Relaxed point defects in Sb2Se2S (R-3m)

Each is one defect in a periodic cell, named by the atoms that it adds and removes. Nearby atoms may have rearranged, and its site needn't be the most stable one. Unless it was free, the lattice is the bulk crystal's, which may come from another functional.

V in place of one Sb atom (S10Sb19Se20V, atomic moments summing to 1.8 μB), loosely relaxed in r2SCAN+rVV10:
50
Lattice="9.9607 -3.4505 0 -3.9843 2.3003 -9.5197 0 13.802 0" pbc="T T T"
S 1.97 5.788 -9.505
S 0.213 2.162 -9.37
S 3.8 2.18 -9.371
S 1.997 12.916 -9.404
V 1.993 1.146 -7.993
Sb 5.916 1.126 -7.759
Sb -1.958 8.054 -7.757
Sb 6.004 8.057 -7.758
Sb 3.999 11.549 -7.776
Sb 3.952 4.542 -7.716
Sb 0.06 4.561 -7.739
Sb 2.023 8.04 -7.739
Sb 0.047 11.553 -7.745
Sb -1.926 14.963 -7.746
Se 3.851 0.071 -6.385
Se 1.992 3.274 -6.352
Se 0.116 13.874 -6.376
Se -1.98 3.408 -6.189
Se 5.923 3.427 -6.192
Se -0.001 6.867 -6.203
Se 3.951 6.867 -6.181
Se -1.952 10.377 -6.217
Se 2.007 10.401 -6.194
Se 5.963 10.388 -6.227
Se 5.94 -1.122 -3.345
Se 0.083 2.298 -3.28
Se 3.995 2.28 -3.321
Se 7.961 2.277 -3.32
Se 1.932 5.709 -3.295
Se 5.995 5.822 -3.311
Se 0.01 9.209 -3.303
Se 4.013 9.221 -3.322
Se 7.973 9.215 -3.311
Se 1.987 12.658 -3.309
Sb 5.96 1.134 -1.777
Sb 1.988 1.171 -1.785
Sb 0.016 4.654 -1.776
Sb 5.962 8.021 -1.825
Sb 3.997 11.518 -1.768
Sb 7.945 -2.303 -1.714
Sb 3.941 4.585 -1.664
Sb 7.965 4.63 -1.722
Sb 1.965 8.063 -1.709
Sb -0.019 11.501 -1.749
S 9.908 -3.414 -0.048
S 2.038 3.507 -0.048
S 3.965 6.84 -0.021
S 7.981 6.837 -0.016
S 0.04 6.948 -0.016
S 1.968 10.31 -0.015

V in place of one Sb atom (S10Sb19Se20V, charge -2, atomic moments summing to 3 μB), loosely relaxed in r2SCAN+rVV10:
50
Lattice="9.9607 -3.4505 0 -3.9843 2.3003 -9.5197 0 13.802 0" pbc="T T T"
S 1.981 5.78 -9.514
S 2.016 12.873 -9.466
S 0.166 2.169 -9.439
S 3.834 2.172 -9.429
V 2 1.148 -7.955
Sb 5.907 1.132 -7.756
Sb 2.014 8.049 -7.765
Sb -1.979 8.057 -7.777
Sb 6.005 8.08 -7.758
Sb 0.053 11.566 -7.766
Sb 3.992 11.564 -7.779
Sb -1.901 14.968 -7.756
Sb 0.049 4.555 -7.742
Sb 3.948 4.55 -7.735
Se 3.847 0.045 -6.373
Se 1.98 3.304 -6.366
Se 0.147 13.857 -6.372
Se -1.978 3.407 -6.196
Se 5.927 3.427 -6.203
Se -0.002 6.861 -6.219
Se 3.946 6.853 -6.204
Se -1.943 10.391 -6.223
Se 2 10.387 -6.21
Se 5.965 10.385 -6.215
Se 5.965 -1.128 -3.326
Se 0.089 2.33 -3.276
Se 3.991 2.283 -3.314
Se 7.972 2.28 -3.309
Se 1.935 5.733 -3.281
Se 5.991 5.805 -3.295
Se 0.022 9.213 -3.294
Se 3.999 9.182 -3.311
Se 7.969 9.19 -3.312
Se 1.985 12.702 -3.292
Sb 5.979 1.123 -1.761
Sb 1.981 1.178 -1.759
Sb 5.955 8.026 -1.8
Sb 7.948 -2.303 -1.691
Sb 0.006 4.627 -1.734
Sb 3.947 4.586 -1.692
Sb 7.961 4.605 -1.704
Sb 1.98 8.066 -1.714
Sb -0.029 11.507 -1.746
Sb 3.985 11.527 -1.721
S 9.924 -3.426 -0.029
S 2.002 3.523 -0.036
S 3.965 6.839 -0.019
S 7.977 6.83 -0.021
S 0.017 6.945 -0.003
S 1.977 10.338 -0.004

V in place of one Sb atom (S10Sb19Se20V, charge -1, atomic moments summing to 2.5 μB), loosely relaxed in r2SCAN+rVV10:
50
Lattice="9.9607 -3.4505 0 -3.9843 2.3003 -9.5197 0 13.802 0" pbc="T T T"
S 1.975 5.795 -9.511
S 2.016 12.87 -9.46
S 0.151 2.191 -9.438
S 3.845 2.188 -9.396
V 1.986 1.146 -7.958
Sb 5.913 1.125 -7.756
Sb -1.966 8.049 -7.784
Sb 6.013 8.063 -7.764
Sb 3.996 11.569 -7.763
Sb 0.066 4.543 -7.734
Sb 3.949 4.545 -7.73
Sb 2.023 8.04 -7.748
Sb 0.042 11.559 -7.745
Sb -1.914 14.959 -7.741
Se 3.884 0.06 -6.368
Se 0.1 13.855 -6.364
Se 1.997 3.314 -6.342
Se -1.955 3.403 -6.181
Se 5.919 3.429 -6.198
Se -0.008 6.876 -6.216
Se 3.963 6.872 -6.202
Se -1.938 10.374 -6.226
Se 1.999 10.411 -6.191
Se 5.973 10.385 -6.226
Se 5.941 -1.127 -3.319
Se 0.073 2.321 -3.283
Se 3.984 2.267 -3.312
Se 7.957 2.268 -3.332
Se 1.94 5.737 -3.294
Se 6.007 5.804 -3.299
Se 0.027 9.21 -3.3
Se 4.021 9.193 -3.311
Se 7.961 9.199 -3.29
Se 1.975 12.685 -3.293
Sb 5.965 1.12 -1.768
Sb 1.973 1.18 -1.787
Sb 0.004 4.638 -1.78
Sb 5.955 8.021 -1.818
Sb -0.025 11.503 -1.755
Sb 7.934 -2.309 -1.673
Sb 3.929 4.589 -1.688
Sb 7.969 4.614 -1.713
Sb 1.977 8.067 -1.71
Sb 4.002 11.531 -1.723
S 2.02 3.526 -0.059
S 9.891 -3.412 -0.042
S 3.968 6.832 -0.022
S 7.989 6.814 -0.027
S 0.034 6.948 -0.013
S 1.971 10.323 -0.009

V in place of one Sb atom (S10Sb19Se20V, charge +1, atomic moments summing to 1 μB), loosely relaxed in r2SCAN+rVV10:
50
Lattice="9.9607 -3.4505 0 -3.9843 2.3003 -9.5197 0 13.802 0" pbc="T T T"
S 1.938 5.791 -9.506
S 0.26 2.132 -9.361
S 1.999 12.938 -9.401
S 3.737 2.131 -9.331
V 1.991 1.151 -8.054
Sb 2.025 8.039 -7.76
Sb -1.957 8.062 -7.769
Sb 6.01 8.059 -7.782
Sb 0.054 11.546 -7.758
Sb 3.981 11.557 -7.783
Sb -1.925 14.963 -7.762
Sb 5.912 1.122 -7.736
Sb 0.059 4.581 -7.742
Sb 3.957 4.553 -7.718
Se 3.794 0.091 -6.408
Se 1.996 3.237 -6.391
Se 0.187 13.903 -6.418
Se -2.01 3.416 -6.206
Se 5.926 3.435 -6.202
Se 3.954 6.85 -6.192
Se -0.002 6.852 -6.203
Se -1.936 10.391 -6.222
Se 2.012 10.403 -6.207
Se 5.988 10.417 -6.249
Se 5.968 -1.129 -3.354
Se 4.022 9.22 -3.354
Se 0.101 2.297 -3.268
Se 4.013 2.265 -3.319
Se 7.94 2.273 -3.323
Se 1.886 5.694 -3.286
Se 5.992 5.839 -3.311
Se -0.013 9.205 -3.308
Se 7.974 9.235 -3.333
Se 1.987 12.654 -3.318
Sb 5.971 1.139 -1.805
Sb 1.985 1.16 -1.755
Sb 5.965 8.04 -1.828
Sb 3.991 11.496 -1.803
Sb 7.96 -2.315 -1.74
Sb 0.006 4.649 -1.738
Sb 3.947 4.598 -1.663
Sb 7.951 4.643 -1.73
Sb 1.954 8.062 -1.721
Sb -0.009 11.499 -1.746
S 9.939 -3.426 -0.026
S 2.015 3.5 -0.042
S 3.961 6.846 -0.022
S 7.974 6.838 -0.012
S 0.055 6.963 -0.015
S 1.959 10.326 -0.02

Cr in place of one Sb atom (CrS10Sb19Se20, charge +3, atomic moments summing to 1.9 μB), relaxed in r2SCAN+rVV10:
50
Lattice="9.9607 -3.4505 0 -3.9843 2.3003 -9.5197 0 13.802 0" pbc="T T T"
S 1.955 5.778 -9.492
S 0.235 2.197 -9.374
S 2.003 12.961 -9.398
S 3.745 2.159 -9.347
Cr 1.996 1.151 -8.023
Sb 6.001 8.081 -7.782
Sb 0.02 11.531 -7.769
Sb 3.964 11.542 -7.781
Sb -1.971 14.99 -7.801
Sb 5.902 1.15 -7.693
Sb 0.02 4.559 -7.741
Sb 3.959 4.571 -7.679
Sb 2.005 8.016 -7.727
Sb -1.944 8.073 -7.734
Se 0.122 13.894 -6.479
Se 3.773 0.079 -6.409
Se 1.985 3.217 -6.399
Se 5.976 10.416 -6.259
Se -1.979 3.414 -6.189
Se 5.917 3.426 -6.17
Se -0.005 6.854 -6.18
Se 3.973 6.85 -6.176
Se -1.926 10.41 -6.218
Se 1.995 10.413 -6.209
Se 1.987 12.642 -3.351
Se 6.021 -1.111 -3.319
Se 4.004 2.261 -3.312
Se 7.961 2.292 -3.3
Se 1.929 5.666 -3.278
Se 6.038 5.848 -3.27
Se -0.006 9.174 -3.325
Se 4.029 9.206 -3.349
Se 7.956 9.3 -3.284
Se 0.052 2.273 -3.208
Sb 2.006 1.119 -1.789
Sb 5.975 1.144 -1.785
Sb 5.97 8.057 -1.814
Sb 0.01 11.494 -1.794
Sb 4.003 11.506 -1.814
Sb 7.963 -2.298 -1.651
Sb 0.023 4.648 -1.737
Sb 7.991 4.642 -1.709
Sb 1.963 8.033 -1.746
Sb 3.966 4.584 -1.629
S 9.905 10.371 -0.073
S 2.039 3.485 -0.039
S 3.973 6.802 -0.018
S 7.975 6.81 -0.003
S 0.058 6.936 -0.001
S 1.959 10.348 -0.035

Cr in place of one Sb atom (CrS10Sb19Se20, charge +1, atomic moments summing to 1.9 μB), loosely relaxed in r2SCAN+rVV10:
50
Lattice="9.9607 -3.4505 0 -3.9843 2.3003 -9.5197 0 13.802 0" pbc="T T T"
S 1.942 5.774 -9.509
S -3.933 9.258 -9.517
S 0.229 2.18 -9.374
S 2.001 12.941 -9.413
S 3.779 2.164 -9.342
Cr 1.991 1.153 -8.017
Sb -1.949 8.067 -7.756
Sb 6.013 8.07 -7.763
Sb 0.049 11.544 -7.762
Sb 3.984 11.544 -7.769
Sb -1.94 14.984 -7.761
Sb 5.9 1.138 -7.729
Sb 3.955 4.549 -7.71
Sb 0.037 4.553 -7.739
Sb 2.017 8.025 -7.719
Se 3.794 0.078 -6.407
Se 1.993 3.231 -6.387
Se 0.147 13.901 -6.437
Se -1.975 3.412 -6.171
Se 5.906 3.425 -6.191
Se 0.002 6.858 -6.188
Se 3.964 6.855 -6.175
Se -1.938 10.4 -6.221
Se 2.004 10.389 -6.188
Se 5.986 10.418 -6.228
Se 5.953 -1.115 -3.356
Se 0.104 2.308 -3.262
Se 4.002 2.267 -3.302
Se 7.959 2.268 -3.324
Se 1.926 5.714 -3.288
Se 6.015 5.839 -3.285
Se -0.003 9.189 -3.309
Se 4.025 9.204 -3.33
Se 7.964 9.219 -3.307
Se 1.969 12.664 -3.321
Sb 1.987 1.145 -1.783
Sb 5.97 1.133 -1.795
Sb 0.028 4.647 -1.769
Sb 5.972 8.04 -1.808
Sb -0.022 11.503 -1.762
Sb 4 11.512 -1.791
Sb 7.952 -2.31 -1.709
Sb 7.976 4.635 -1.711
Sb 1.965 8.06 -1.714
Sb 3.952 4.585 -1.646
S 9.898 -3.424 -0.059
S 2.025 3.504 -0.037
S 3.96 6.823 -0.011
S 7.98 6.811 -0.024
S 1.971 10.332 -0.007

Cr in place of one Sb atom (CrS10Sb19Se20, charge -1, atomic moments summing to 3.2 μB), relaxed in r2SCAN+rVV10:
50
Lattice="9.9607 -3.4505 0 -3.9843 2.3003 -9.5197 0 13.802 0" pbc="T T T"
S 1.976 5.785 -9.513
S 3.783 2.146 -9.372
S 0.206 2.161 -9.39
S 2.002 12.91 -9.418
Cr 2.003 1.142 -8.008
Sb 5.906 1.138 -7.763
Sb 0.05 4.543 -7.751
Sb 2.019 8.043 -7.752
Sb -1.96 8.061 -7.768
Sb 6.015 8.077 -7.753
Sb 0.059 11.549 -7.759
Sb 3.99 11.553 -7.771
Sb -1.903 14.977 -7.765
Sb 3.958 4.55 -7.725
Se 3.826 0.073 -6.404
Se 1.994 3.237 -6.394
Se 0.19 13.897 -6.415
Se -1.977 3.402 -6.209
Se 5.936 3.431 -6.206
Se 3.952 6.844 -6.196
Se -0.003 6.863 -6.224
Se -1.938 10.399 -6.219
Se 1.995 10.385 -6.204
Se 5.976 10.388 -6.234
Se 5.951 -1.122 -3.327
Se 3.99 2.297 -3.304
Se 7.957 2.283 -3.307
Se 1.918 5.702 -3.269
Se 5.99 5.817 -3.276
Se 0.022 9.21 -3.292
Se 3.991 9.202 -3.319
Se 7.981 9.208 -3.315
Se 1.975 12.683 -3.293
Se 0.072 2.315 -3.245
Sb 5.966 1.135 -1.785
Sb 1.982 1.16 -1.773
Sb 5.956 8.031 -1.814
Sb -0.035 11.506 -1.753
Sb 3.988 11.514 -1.752
Sb 7.948 -2.312 -1.699
Sb 0.01 4.642 -1.74
Sb 3.943 4.585 -1.668
Sb 7.969 4.61 -1.704
Sb 1.974 8.079 -1.7
S 9.904 -3.42 -0.038
S 2.014 3.527 -0.026
S 7.975 6.842 -0.021
S 0.023 6.945 -0.006
S 3.978 6.855 -0.009
S 1.973 10.314 -0.014

Cr in place of one Sb atom (CrS10Sb19Se20, atomic moments summing to 2.6 μB), relaxed in r2SCAN+rVV10:
50
Lattice="9.9607 -3.4505 0 -3.9843 2.3003 -9.5197 0 13.802 0" pbc="T T T"
S 1.962 5.795 -9.511
S -3.943 9.257 -9.516
S 3.778 2.141 -9.362
S 0.222 2.161 -9.381
S 1.999 12.933 -9.416
Cr 2 1.142 -8.017
Sb 5.905 1.139 -7.756
Sb -1.953 8.058 -7.757
Sb 6.016 8.07 -7.76
Sb 3.991 11.541 -7.77
Sb -1.912 14.975 -7.759
Sb 0.048 4.548 -7.749
Sb 3.964 4.544 -7.73
Sb 2.023 8.025 -7.737
Sb 0.058 11.545 -7.75
Se 3.796 0.094 -6.414
Se 1.997 3.207 -6.401
Se 0.198 13.914 -6.421
Se -1.981 3.411 -6.185
Se 5.917 3.434 -6.189
Se 3.95 6.834 -6.182
Se 0.008 6.861 -6.197
Se -1.928 10.405 -6.205
Se 2.007 10.391 -6.184
Se 5.974 10.411 -6.214
Se 5.942 -1.121 -3.351
Se 0.084 2.313 -3.27
Se 3.98 2.277 -3.32
Se 7.97 2.277 -3.325
Se 1.908 5.703 -3.285
Se 5.994 5.827 -3.296
Se 0.014 9.205 -3.306
Se 4.024 9.191 -3.321
Se 7.965 9.201 -3.316
Se 1.967 12.691 -3.314
Sb 5.963 1.141 -1.793
Sb 1.976 1.166 -1.772
Sb 5.969 8.031 -1.807
Sb -0.024 11.495 -1.752
Sb 3.992 11.516 -1.764
Sb 7.945 -2.302 -1.7
Sb 0.004 4.646 -1.748
Sb 3.939 4.588 -1.669
Sb 7.966 4.629 -1.717
Sb 1.971 8.07 -1.709
S 9.906 -3.421 -0.036
S 2.02 3.524 -0.025
S 3.955 6.839 -0.006
S 7.993 6.826 -0.014
S 1.967 10.312 -0.002

Cr in place of one Sb atom (CrS10Sb19Se20, charge +2, atomic moments summing to 1.2 μB), loosely relaxed in r2SCAN+rVV10:
50
Lattice="9.9607 -3.4505 0 -3.9843 2.3003 -9.5197 0 13.802 0" pbc="T T T"
S 1.937 5.781 -9.5
S 3.747 2.14 -9.351
S 0.233 2.179 -9.373
S 1.999 12.94 -9.391
Cr 1.999 1.147 -8.022
Sb -1.945 8.071 -7.75
Sb 6.013 8.071 -7.783
Sb 3.983 11.547 -7.768
Sb -1.944 14.983 -7.769
Sb 5.911 1.133 -7.712
Sb 0.04 4.563 -7.748
Sb 3.964 4.562 -7.686
Sb 2.009 8.027 -7.734
Sb 0.035 11.534 -7.742
Se 3.805 0.082 -6.405
Se 1.997 3.221 -6.396
Se 0.147 13.896 -6.441
Se -1.993 3.41 -6.193
Se 5.93 3.437 -6.185
Se 3.957 6.838 -6.186
Se -0.015 6.861 -6.194
Se -1.927 10.403 -6.21
Se 2 10.409 -6.195
Se 5.977 10.398 -6.245
Se 6.002 -1.127 -3.315
Se 3.998 2.272 -3.311
Se 7.955 2.28 -3.313
Se 1.905 5.676 -3.299
Se 6.035 5.85 -3.302
Se 0.004 9.195 -3.316
Se 4.027 9.211 -3.341
Se 7.967 9.285 -3.304
Se 1.991 12.648 -3.321
Se 0.034 2.274 -3.221
Sb 1.985 1.139 -1.787
Sb 5.967 1.137 -1.782
Sb 0.01 4.658 -1.757
Sb 5.974 8.049 -1.841
Sb -0.005 11.495 -1.773
Sb 4.005 11.51 -1.782
Sb 7.95 -2.305 -1.655
Sb 7.976 4.646 -1.723
Sb 1.965 8.043 -1.726
Sb 3.947 4.591 -1.649
S 9.91 -3.419 -0.052
S 2.046 3.514 -0.044
S 3.977 6.833 -0.019
S 7.98 6.808 -0.007
S 0.059 6.943 -0.005
S 1.948 10.319 -0.037

Mn in place of one Sb atom (MnS10Sb19Se20, charge +4, atomic moments summing to 3.7 μB), relaxed in r2SCAN+rVV10:
50
Lattice="9.9607 -3.4505 0 -3.9843 2.3003 -9.5197 0 13.802 0" pbc="T T T"
S -1.927 5.777 -9.509
S 1.958 5.773 -9.5
S -0.05 9.047 -9.499
S -3.944 9.223 -9.515
S 0.232 2.204 -9.37
S 2.008 12.998 -9.415
S 3.759 2.196 -9.312
Mn 1.98 1.168 -8.057
Sb 6.006 8.091 -7.759
Sb 0.04 11.543 -7.756
Sb 3.959 11.543 -7.78
Sb -1.977 14.985 -7.832
Sb 5.875 1.162 -7.739
Sb 0.005 4.537 -7.74
Sb 3.951 4.568 -7.684
Sb 2.013 8.009 -7.658
Sb -1.952 8.061 -7.734
Se 0.115 13.896 -6.487
Se 3.759 0.089 -6.431
Se 1.995 3.206 -6.399
Se 5.962 10.445 -6.256
Se -1.997 3.401 -6.206
Se 5.882 3.413 -6.169
Se -0.02 6.833 -6.156
Se -1.905 10.4 -6.221
Se 2.009 10.415 -6.184
Se 3.981 6.841 -6.142
Se 5.959 -1.109 -3.402
Se 1.977 12.656 -3.387
Se 0.121 2.305 -3.283
Se 4.05 2.292 -3.319
Se 8 2.263 -3.318
Se -0.003 9.179 -3.303
Se 4.036 9.195 -3.328
Se 7.929 9.24 -3.299
Se 1.946 5.689 -3.238
Se 5.998 5.86 -3.213
Sb 4.001 11.516 -1.863
Sb 2.02 1.115 -1.83
Sb 5.993 1.139 -1.839
Sb 5.979 8.078 -1.773
Sb 0.009 11.495 -1.777
Sb 7.966 -2.303 -1.734
Sb 0.019 4.618 -1.745
Sb 7.991 4.636 -1.662
Sb 1.958 8.075 -1.714
Sb 3.985 4.58 -1.576
S -0.038 0.05 -0.091
S 7.995 6.793 -0.009
S 1.947 10.329 -0.009

Mn in place of one Sb atom (MnS10Sb19Se20, charge +2, atomic moments summing to 2.3 μB), loosely relaxed in r2SCAN+rVV10:
50
Lattice="9.9607 -3.4505 0 -3.9843 2.3003 -9.5197 0 13.802 0" pbc="T T T"
S 1.942 5.785 -9.503
S -3.933 9.251 -9.514
S 0.247 2.168 -9.353
S 2.003 12.973 -9.384
S 3.746 2.147 -9.312
Mn 1.988 1.158 -8.048
Sb -1.938 8.073 -7.755
Sb 6.025 8.072 -7.776
Sb 0.056 11.528 -7.765
Sb 3.97 11.533 -7.774
Sb -1.957 14.987 -7.77
Sb 5.901 1.151 -7.708
Sb 0.033 4.559 -7.743
Sb 3.971 4.557 -7.697
Sb 2.022 8.011 -7.716
Se 0.157 13.909 -6.454
Se 3.767 0.091 -6.41
Se 1.995 3.201 -6.402
Se -1.99 3.419 -6.183
Se 5.922 3.433 -6.18
Se 0 6.849 -6.196
Se 3.966 6.83 -6.174
Se -1.911 10.406 -6.227
Se 2.001 10.389 -6.188
Se 5.968 10.424 -6.24
Se 5.944 -1.108 -3.389
Se 4.004 2.27 -3.304
Se 7.966 2.27 -3.314
Se 1.889 5.683 -3.264
Se 6.024 5.875 -3.261
Se 0 9.187 -3.314
Se 4.02 9.203 -3.337
Se 7.967 9.238 -3.31
Se 1.972 12.66 -3.336
Se 0.115 2.293 -3.234
Sb 2.008 1.127 -1.777
Sb 5.968 1.133 -1.824
Sb 5.97 8.071 -1.798
Sb -0.014 11.496 -1.765
Sb 3.996 11.517 -1.838
Sb 7.96 -2.309 -1.727
Sb 0.008 4.643 -1.735
Sb 7.984 4.647 -1.711
Sb 1.952 8.06 -1.718
Sb 3.955 4.584 -1.632
S 9.895 10.376 -0.072
S 2.04 3.496 -0.021
S 3.965 6.82 -0.003
S 7.988 6.814 -0.015
S 1.956 10.316 -0.011

Mn in place of one Sb atom (MnS10Sb19Se20, atomic moments summing to 3.8 μB), loosely relaxed in r2SCAN+rVV10:
50
Lattice="9.9607 -3.4505 0 -3.9843 2.3003 -9.5197 0 13.802 0" pbc="T T T"
S 1.952 5.812 -9.516
S 0.179 2.166 -9.396
S 3.76 2.102 -9.332
Mn 1.992 1.139 -8.001
Sb -1.969 8.065 -7.778
Sb 6.04 8.069 -7.776
Sb 0.061 11.533 -7.775
Sb 4.007 11.54 -7.771
Sb -1.904 14.979 -7.775
Sb 5.902 1.129 -7.75
Sb 0.075 4.576 -7.694
Sb 3.942 4.565 -7.675
Sb 2.018 8.044 -7.749
Se 3.858 0.059 -6.368
Se 0.168 13.887 -6.429
Se 1.999 3.397 -6.27
Se -1.983 3.411 -6.189
Se 5.926 3.438 -6.192
Se -0.014 6.897 -6.201
Se 3.986 6.87 -6.203
Se -1.936 10.393 -6.222
Se 2.009 10.408 -6.199
Se 5.979 10.397 -6.235
Se 5.965 -1.129 -3.345
Se 0.101 2.332 -3.252
Se 3.999 2.275 -3.29
Se 7.956 2.272 -3.316
Se 5.999 5.767 -3.316
Se 0.01 9.216 -3.315
Se 3.999 9.196 -3.348
Se 7.976 9.204 -3.331
Se 1.97 12.688 -3.314
Se 1.875 5.707 -3.249
Sb 1.988 1.15 -1.763
Sb 5.965 1.122 -1.786
Sb 5.948 8.035 -1.824
Sb -0.028 11.505 -1.774
Sb 4.008 11.479 -1.778
Sb 7.935 -2.337 -1.707
Sb -0.004 4.637 -1.715
Sb 3.949 4.592 -1.661
Sb 7.947 4.621 -1.732
Sb 1.946 8.07 -1.698
S 9.923 -3.418 -0.031
S 2.01 3.525 -0.042
S 3.982 6.869 -0.003
S 7.972 6.852 -0.017
S 0.057 6.968 -0.004
S 1.977 10.318 -0.016
S 5.982 10.469 -0.022

Mn in place of one Sb atom (MnS10Sb19Se20, charge -2, atomic moments summing to 4.1 μB), relaxed in r2SCAN+rVV10:
50
Lattice="9.9607 -3.4505 0 -3.9843 2.3003 -9.5197 0 13.802 0" pbc="T T T"
S 0.142 2.203 -9.463
S 3.881 2.209 -9.465
S 1.992 5.781 -9.507
S 2.007 12.831 -9.493
Mn 1.99 1.138 -7.958
Sb 5.92 1.128 -7.761
Sb -1.979 8.047 -7.781
Sb 2.015 8.051 -7.772
Sb 6.004 8.068 -7.774
Sb 0.041 11.564 -7.759
Sb 3.995 11.565 -7.766
Sb -1.91 14.957 -7.757
Sb 0.052 4.557 -7.739
Sb 3.951 4.559 -7.743
Se 3.903 0.028 -6.338
Se 1.978 3.346 -6.338
Se 0.078 13.835 -6.33
Se -1.975 3.415 -6.198
Se 5.931 3.427 -6.207
Se -0.001 6.871 -6.218
Se 3.969 6.873 -6.214
Se -1.959 10.37 -6.227
Se 1.996 10.387 -6.207
Se 5.967 10.373 -6.224
Se 5.97 -1.123 -3.327
Se 0.07 2.32 -3.284
Se 3.983 2.297 -3.308
Se 7.977 2.292 -3.314
Se 1.966 5.751 -3.281
Se 5.986 5.792 -3.289
Se 0.019 9.209 -3.295
Se 4.003 9.194 -3.302
Se 7.973 9.193 -3.302
Se 1.988 12.694 -3.293
Sb 5.971 1.136 -1.778
Sb 5.956 8.037 -1.771
Sb 7.959 -2.301 -1.71
Sb 1.979 1.161 -1.742
Sb -0.006 4.601 -1.721
Sb 3.942 4.602 -1.701
Sb 7.951 4.599 -1.722
Sb 1.974 8.052 -1.721
Sb -0.023 11.501 -1.747
Sb 3.986 11.515 -1.73
S 9.921 -3.428 -0.027
S 1.984 3.504 -0.033
S 7.975 6.847 -0.017
S 0.017 6.925 -0.002
S 3.97 6.855 -0.008
S 1.99 10.35 -0.001

Mn in place of one Sb atom (MnS10Sb19Se20, charge -1, atomic moments summing to 4.6 μB), relaxed in r2SCAN+rVV10:
50
Lattice="9.9607 -3.4505 0 -3.9843 2.3003 -9.5197 0 13.802 0" pbc="T T T"
S 0.125 2.21 -9.459
S 3.901 2.208 -9.458
S 1.99 5.795 -9.509
S -1.996 12.634 -9.516
S 2.001 12.842 -9.481
Mn 2.007 1.163 -7.943
Sb 5.921 1.124 -7.758
Sb -1.985 8.043 -7.779
Sb 2.013 8.046 -7.755
Sb 6.007 8.065 -7.769
Sb 4.001 11.555 -7.752
Sb -1.906 14.954 -7.751
Sb 0.049 4.555 -7.732
Sb 3.955 4.562 -7.738
Sb 0.046 11.56 -7.746
Se 3.935 0.024 -6.321
Se 1.988 3.354 -6.322
Se 0.072 13.833 -6.327
Se -1.954 3.412 -6.18
Se 5.922 3.435 -6.192
Se 0 6.877 -6.199
Se 3.962 6.877 -6.197
Se -1.964 10.372 -6.219
Se 2.004 10.396 -6.181
Se 5.977 10.373 -6.208
Se 5.959 -1.126 -3.339
Se 0.056 2.308 -3.3
Se 3.978 2.277 -3.325
Se 7.956 2.284 -3.331
Se 1.964 5.744 -3.303
Se 5.985 5.792 -3.301
Se 0.012 9.206 -3.313
Se 4.018 9.192 -3.312
Se 7.963 9.187 -3.31
Se 1.973 12.686 -3.312
Sb 5.96 1.14 -1.79
Sb 1.981 1.16 -1.757
Sb 5.965 8.044 -1.772
Sb -0.026 11.499 -1.758
Sb 7.962 -2.293 -1.699
Sb -0.002 4.603 -1.744
Sb 3.933 4.611 -1.704
Sb 7.944 4.61 -1.733
Sb 1.974 8.056 -1.729
Sb 3.996 11.521 -1.739
S 9.915 -3.423 -0.03
S 1.985 3.508 -0.045
S 3.955 6.844 -0.02
S 7.976 6.84 -0.024
S 0.032 6.922 -0.004

Mn in place of one Sb atom (MnS10Sb19Se20, charge +1, atomic moments summing to 3 μB), loosely relaxed in r2SCAN+rVV10:
50
Lattice="9.9607 -3.4505 0 -3.9843 2.3003 -9.5197 0 13.802 0" pbc="T T T"
S 1.919 5.815 -9.509
S 0.215 2.139 -9.357
S 1.995 12.923 -9.406
S 3.754 2.105 -9.325
Mn 1.981 1.128 -8.038
Sb 0.04 4.545 -7.761
Sb -1.957 8.04 -7.781
Sb 6.023 8.065 -7.804
Sb 3.978 11.53 -7.764
Sb -1.925 14.971 -7.757
Sb 5.88 1.125 -7.729
Sb 3.952 4.54 -7.7
Sb 2.015 8.01 -7.745
Sb 0.053 11.52 -7.74
Se 3.827 0.059 -6.374
Se 1.977 3.236 -6.39
Se 0.125 13.87 -6.406
Se -1.989 3.381 -6.177
Se 5.902 3.431 -6.181
Se 3.936 6.816 -6.194
Se -0.007 6.852 -6.21
Se -1.924 10.374 -6.228
Se 1.995 10.406 -6.174
Se 5.959 10.394 -6.233
Se 5.936 -1.134 -3.371
Se 3.974 2.251 -3.329
Se 7.94 2.264 -3.335
Se 1.83 5.68 -3.26
Se 5.999 5.875 -3.304
Se -0.015 9.21 -3.319
Se 4.015 9.204 -3.335
Se 7.946 9.226 -3.321
Se 1.965 12.679 -3.331
Se 0.101 2.297 -3.244
Sb 1.997 1.138 -1.767
Sb 5.946 1.14 -1.841
Sb 5.951 8.062 -1.821
Sb -0.043 11.496 -1.76
Sb 3.985 11.512 -1.815
Sb 7.962 -2.317 -1.687
Sb -0.047 4.641 -1.719
Sb 7.942 4.652 -1.733
Sb 1.929 8.076 -1.703
Sb 3.921 4.585 -1.648
S 2.026 3.526 -0.057
S 9.886 -3.42 -0.047
S 3.934 6.825 -0.014
S 7.995 6.827 -0.018
S 0.03 6.954 -0.018
S 1.921 10.277 -0.014
